Relaxed structures: Pm-3m HoTl(110) on R-3m LiPb(01-12)

8 cells of HoTl(110) on 9 of LiPb(01-12), with [1-10] along [01-1-1]; the film is strained by +0.1% and +0.0% in the plane and +0.1% along its normal. The learned potential PET-MAD placed the film on the substrate, for up to three pairs of terminations. DFT then relaxed up to 6 Å on each side of the interface, with the rest of the substrate held and the rest of the film rigid, and the same atoms of each slab alone.

The interface (40 Ho, 45 Li, 45 Pb and 40 Tl atoms), relaxed in r2SCAN+rVV10:
170
Lattice="10.5634 0 0 0 14.9188 0 0 0 38.4" pbc="T T F"
Li 0.016 0.011 7.404
Li 3.537 0.011 7.404
Li 7.058 0.011 7.404
Pb 1.773 2.499 7.407
Pb 5.294 2.499 7.407
Pb 8.815 2.499 7.407
Li 0.016 4.984 7.404
Li 3.537 4.984 7.404
Li 7.058 4.984 7.404
Pb 1.773 7.472 7.407
Pb 5.294 7.472 7.407
Pb 8.815 7.472 7.407
Li 0.016 9.957 7.404
Li 3.537 9.957 7.404
Li 7.058 9.957 7.404
Pb 1.773 12.445 7.407
Pb 5.294 12.445 7.407
Pb 8.815 12.445 7.407
Pb 1.777 0.014 9.85
Pb 5.298 0.014 9.85
Pb 8.819 0.014 9.85
Pb 1.777 4.987 9.85
Pb 5.298 4.987 9.85
Pb 8.819 4.987 9.85
Pb 1.777 9.959 9.85
Pb 5.298 9.959 9.85
Pb 8.819 9.959 9.85
Li 0.019 2.501 9.935
Li 3.54 2.501 9.935
Li 7.062 2.501 9.935
Li 0.019 7.474 9.935
Li 3.54 7.474 9.935
Li 7.062 7.474 9.935
Li 0.019 12.446 9.935
Li 3.54 12.446 9.935
Li 7.062 12.446 9.935
Li 0.019 0 12.378
Li 3.54 0 12.378
Li 7.061 0 12.378
Pb 1.78 2.486 12.378
Pb 5.301 2.486 12.378
Pb 8.822 2.486 12.378
Li 0.019 4.973 12.378
Li 3.54 4.973 12.378
Li 7.061 4.973 12.378
Pb 1.78 7.459 12.378
Pb 5.301 7.459 12.378
Pb 8.822 7.459 12.378
Li 0.019 9.946 12.378
Li 3.54 9.946 12.378
Li 7.061 9.946 12.378
Pb 1.78 12.432 12.378
Pb 5.301 12.432 12.378
Pb 8.822 12.432 12.378
Pb 8.959 9.949 14.693
Pb 5.236 9.952 14.687
Pb 5.268 0.041 14.821
Pb 8.831 0.024 14.797
Pb 1.742 0.057 14.776
Li 3.523 2.488 14.82
Li 7.039 2.488 14.838
Li 10.511 2.492 14.751
Pb 1.744 4.924 14.78
Pb 5.267 4.933 14.816
Pb 8.829 4.957 14.801
Li 7.072 7.467 14.787
Li 7.074 12.432 14.789
Li 0.081 7.434 15.029
Li 3.544 7.41 14.984
Li 0.083 12.462 15.028
Li 3.539 12.488 14.985
Pb 1.838 9.945 15.209
Li 7.099 9.942 16.686
Pb 1.56 2.488 17.099
Li 7.055 0.144 17.209
Li 7.034 4.819 17.204
Pb 5.15 2.476 17.344
Pb 8.902 2.49 17.259
Li 3.357 4.994 17.304
Li 3.34 14.887 17.305
Li 0.041 5.23 17.391
Pb 5.54 7.381 17.433
Pb 8.694 7.544 17.383
Pb 8.696 12.334 17.386
Pb 5.537 12.51 17.433
Li 0.042 14.654 17.386
Li 4.134 9.944 17.458
Li 10.313 9.937 17.528
Pb 1.938 7.76 17.65
Pb 1.931 12.116 17.651
Ho 7.348 9.932 19.788
Tl 4.819 0.393 19.865
Ho 7.262 2.475 19.932
Tl 4.819 4.554 19.871
Tl 10.092 0.796 20.014
Ho 2.422 2.474 19.99
Tl 10.095 4.152 20.019
Ho 7.529 6.199 20.085
Ho 2.138 9.935 20.095
Ho 7.528 13.669 20.089
Ho 2.055 6.113 20.234
Tl 10.069 8.131 20.16
Tl 10.066 11.736 20.164
Ho 2.054 13.756 20.235
Tl 4.751 8.081 20.28
Tl 4.753 11.78 20.277
Tl 7.434 0.645 22.737
Ho 4.805 2.471 22.708
Ho 10.065 2.471 22.734
Tl 7.434 4.299 22.737
Tl 7.412 8.086 22.725
Tl 7.412 11.777 22.726
Tl 2.148 0.678 22.779
Tl 2.148 4.267 22.779
Ho 4.794 6.13 22.756
Ho 10.052 6.179 22.756
Tl 2.114 8.056 22.83
Ho 4.78 9.931 22.803
Ho 10.032 9.93 22.769
Tl 2.115 11.807 22.829
Ho 4.794 13.731 22.755
Ho 10.053 13.683 22.758
Tl 4.783 0.608 25.405
Tl 10.065 0.608 25.405
Ho 2.142 2.472 25.405
Ho 7.424 2.472 25.405
Tl 4.783 4.337 25.405
Tl 10.065 4.337 25.405
Ho 2.142 6.202 25.405
Ho 7.424 6.202 25.405
Tl 4.783 8.067 25.405
Tl 10.065 8.067 25.405
Ho 2.142 9.932 25.405
Ho 7.424 9.932 25.405
Tl 4.783 11.797 25.405
Tl 10.065 11.797 25.405
Ho 2.142 13.661 25.405
Ho 7.424 13.661 25.405
Tl 2.146 0.607 28.078
Tl 7.427 0.607 28.078
Ho 4.783 2.473 28.07
Ho 10.064 2.473 28.07
Tl 2.146 4.336 28.078
Tl 7.427 4.336 28.078
Ho 4.783 6.203 28.07
Ho 10.064 6.203 28.07
Tl 2.146 8.066 28.078
Tl 7.427 8.066 28.078
Ho 4.783 9.933 28.07
Ho 10.064 9.933 28.07
Tl 2.146 11.796 28.078
Tl 7.427 11.796 28.078
Ho 4.783 13.662 28.07
Ho 10.064 13.662 28.07
Ho 2.137 2.461 30.768
Ho 7.419 2.461 30.768
Ho 2.137 6.191 30.768
Ho 7.419 6.191 30.768
Ho 2.137 9.921 30.768
Ho 7.419 9.921 30.768
Ho 2.137 13.65 30.768
Ho 7.419 13.65 30.768
Tl 4.776 0.596 30.866
Tl 10.058 0.596 30.866
Tl 4.776 4.326 30.866
Tl 10.058 4.326 30.866
Tl 4.776 8.056 30.866
Tl 10.058 8.056 30.866
Tl 4.776 11.786 30.866
Tl 10.058 11.786 30.866

The strained slab of Pm-3m HoTl(110) alone (40 Ho and 40 Tl atoms), relaxed in r2SCAN+rVV10:
80
Lattice="10.5634 0 0 0 14.9188 0 0 0 24" pbc="T T F"
Tl 4.445 0.635 6.656
Tl 9.727 0.584 6.653
Tl 4.446 4.314 6.653
Tl 9.727 4.365 6.657
Tl 9.727 8.044 6.653
Tl 4.445 8.095 6.658
Tl 4.446 11.774 6.653
Tl 9.727 11.824 6.657
Ho 1.833 2.475 6.759
Ho 7.184 2.474 6.755
Ho 1.902 6.203 6.756
Ho 7.115 6.205 6.76
Ho 1.833 9.934 6.759
Ho 7.184 9.933 6.756
Ho 1.902 13.663 6.756
Ho 7.114 13.664 6.759
Tl 2.062 0.62 9.376
Tl 7.349 0.595 9.376
Ho 4.724 2.47 9.405
Ho 9.974 2.474 9.424
Tl 2.067 4.324 9.376
Tl 7.343 4.35 9.377
Ho 4.692 6.204 9.425
Ho 10.006 6.2 9.405
Tl 2.061 8.079 9.377
Tl 7.349 8.054 9.376
Ho 4.724 9.929 9.404
Ho 9.974 9.934 9.425
Tl 2.067 11.784 9.375
Tl 7.343 11.809 9.376
Ho 4.692 13.664 9.424
Ho 10.005 13.659 9.405
Tl 4.754 0.609 12.03
Tl 10.036 0.609 12.03
Ho 2.113 2.474 12.03
Ho 7.395 2.474 12.03
Tl 4.754 4.339 12.03
Tl 10.036 4.339 12.03
Ho 2.113 6.204 12.03
Ho 7.395 6.204 12.03
Tl 4.754 8.069 12.03
Tl 10.036 8.069 12.03
Ho 2.113 9.934 12.03
Ho 7.395 9.934 12.03
Tl 4.754 11.798 12.03
Tl 10.036 11.798 12.03
Ho 2.113 13.663 12.03
Ho 7.395 13.663 12.03
Tl 2.117 0.609 14.702
Tl 7.399 0.609 14.702
Ho 4.754 2.475 14.694
Ho 10.036 2.475 14.694
Tl 2.117 4.338 14.702
Tl 7.399 4.338 14.702
Ho 4.754 6.205 14.694
Ho 10.036 6.205 14.694
Tl 2.117 8.068 14.702
Tl 7.399 8.068 14.702
Ho 4.754 9.934 14.694
Ho 10.036 9.934 14.694
Tl 2.117 11.798 14.702
Tl 7.399 11.798 14.702
Ho 4.754 13.664 14.694
Ho 10.036 13.664 14.694
Ho 2.109 2.463 17.392
Ho 7.39 2.463 17.392
Ho 2.109 6.193 17.392
Ho 7.39 6.193 17.392
Ho 2.109 9.922 17.392
Ho 7.39 9.922 17.392
Ho 2.109 13.652 17.392
Ho 7.39 13.652 17.392
Tl 4.747 0.598 17.491
Tl 10.029 0.598 17.491
Tl 4.747 4.328 17.491
Tl 10.029 4.328 17.491
Tl 4.747 8.058 17.491
Tl 10.029 8.058 17.491
Tl 4.747 11.787 17.491
Tl 10.029 11.787 17.491
